Relaxed crystal structures

Sr3Ti2Ta2O12 (R32), relaxed in r2SCAN:
{"group": "R32", "cell": {"a": 5.552, "c": 27.286}, "sites": [["Sr", "6c", 0, 0, 0.2479], ["Sr", "3b", 0, 0, 0.5], ["Ti", "6c", 0, 0, 0.1247], ["Ta", "6c", 0, 0, 0.3747], ["O", "9d", 0.5186, 0, 0], ["O", "9e", 0.5213, 0, 0.5], ["O", "18f", 0.473, -0.007, 0.2474]]}

Sr3Ti2Nb2O12 (R3), relaxed in r2SCAN:
{"group": "R3", "cell": {"a": 5.562, "c": 27.401}, "sites": [["Sr", "3a", 0, 0, 0.251], ["Sr", "3a", 0, 0, 0.7539], ["Sr", "3a", 0, 0, 0.5015], ["Ti", "3a", 0, 0, 0.1282], ["Ti", "3a", 0, 0, 0.8786], ["Nb", "3a", 0, 0, 0.3777], ["Nb", "3a", 0, 0, 0.628], ["O", "9b", 0.5189, -0.0021, -0.0023], ["O", "9b", 0.5242, 0.0007, 0.498], ["O", "9b", 0.4715, 0.9933, 0.2453], ["O", "9b", 0.9936, 0.4703, 0.7507]]}

BaSrTi2O6 (I4mm), relaxed in r2SCAN:
{"group": "I4mm", "cell": {"a": 5.576, "c": 16.008}, "sites": [["Sr", "2a", 0, 0, 0.125], ["Sr", "2a", 0, 0, 0.877], ["Ba", "2a", 0, 0, 0.3732], ["Ba", "2a", 0, 0, 0.6238], ["Ti", "4b", 0, 0.5, 0.0021], ["Ti", "4b", 0, 0.5, 0.252], ["O", "4b", 0, 0.5, 0.1176], ["O", "4b", 0, 0.5, 0.3677], ["O", "8c", 0.246, 0.246, 0.9942], ["O", "8c", 0.249, 0.249, 0.2441]]}

Sr2HfGeO6 (I4/m), relaxed in r2SCAN:
{"group": "I4/m", "cell": {"a": 5.573, "c": 7.92}, "sites": [["Sr", "4d", 0, 0.5, 0.25], ["Hf", "2a", 0, 0, 0], ["Ge", "2b", 0, 0, 0.5], ["O", "4e", 0, 0, 0.2601], ["O", "8h", 0.2831, 0.2377, 0]]}

BaSrHf2O6 (I-42m), relaxed in r2SCAN:
{"group": "I-42m", "cell": {"a": 5.824, "c": 8.34}, "sites": [["Ba", "2a", 0, 0, 0], ["Sr", "2b", 0, 0, 0.5], ["Hf", "4d", 0, 0.5, 0.25], ["O", "4c", 0, 0.5, 0], ["O", "8i", 0.212, 0.212, 0.2595]]}
